Relaxed surfaces of Fe5Ni7 (P4/mmm)

Miller indices refer to the conventional cell with roughly a = 3.5 Å, c = 10.6 Å. A slab's termination, or an adsorbate's site, needn't be the most stable one. Unless it was free, the lattice is the bulk crystal's, which may come from another functional.

A (110) slab (25 Fe and 35 Ni atoms, net moment 99.8 μB), relaxed in r2SCAN with the first 24 atoms held:
60
Lattice="4.9997 0 0 0 10.6151 0 0 0 25.3893" pbc="T T F"
Fe 0 0 10.82
Ni 2.5 0 10.82
Fe 0 3.534 10.82
Fe 2.5 3.537 10.82
Fe 0 7.081 10.82
Fe 2.5 7.078 10.82
Ni 1.25 1.734 12.07
Ni 3.75 1.734 12.07
Ni 1.25 5.308 12.07
Ni 3.75 5.308 12.07
Ni 1.25 8.881 12.07
Ni 3.75 8.881 12.07
Ni 0 0 13.32
Fe 2.5 0 13.32
Fe 0 3.537 13.32
Fe 2.5 3.534 13.32
Fe 0 7.078 13.32
Fe 2.5 7.081 13.32
Ni 1.25 1.734 14.57
Ni 3.75 1.734 14.57
Ni 1.25 5.308 14.57
Ni 3.75 5.308 14.57
Ni 1.25 8.881 14.57
Ni 3.75 8.881 14.57
Ni 1.257 5.308 7.14
Ni 3.743 5.308 7.14
Ni 1.252 1.744 7.171
Ni 3.748 1.744 7.171
Ni 1.252 8.871 7.171
Ni 3.748 8.871 7.171
Fe 0 3.548 8.25
Fe 0 7.067 8.25
Ni 0 0 8.311
Fe 2.5 0 8.3
Fe 2.5 3.52 8.261
Fe 2.5 7.095 8.261
Ni 1.25 1.752 9.577
Ni 3.75 1.752 9.577
Ni 1.252 5.308 9.561
Ni 3.747 5.308 9.561
Ni 1.25 8.863 9.577
Ni 3.75 8.863 9.577
Fe 0 0 15.813
Ni 2.5 0 15.826
Fe 0 3.538 15.817
Fe 2.5 3.542 15.814
Fe 0 7.077 15.817
Fe 2.5 7.073 15.814
Ni 1.254 1.738 17.106
Ni 3.746 1.738 17.106
Ni 1.252 5.308 17.125
Ni 3.748 5.308 17.125
Ni 1.254 8.878 17.106
Ni 3.746 8.878 17.106
Ni 0 0 18.193
Fe 2.5 0 18.222
Fe 0 3.527 18.207
Fe 2.5 3.514 18.195
Fe 0 7.088 18.207
Fe 2.5 7.101 18.195
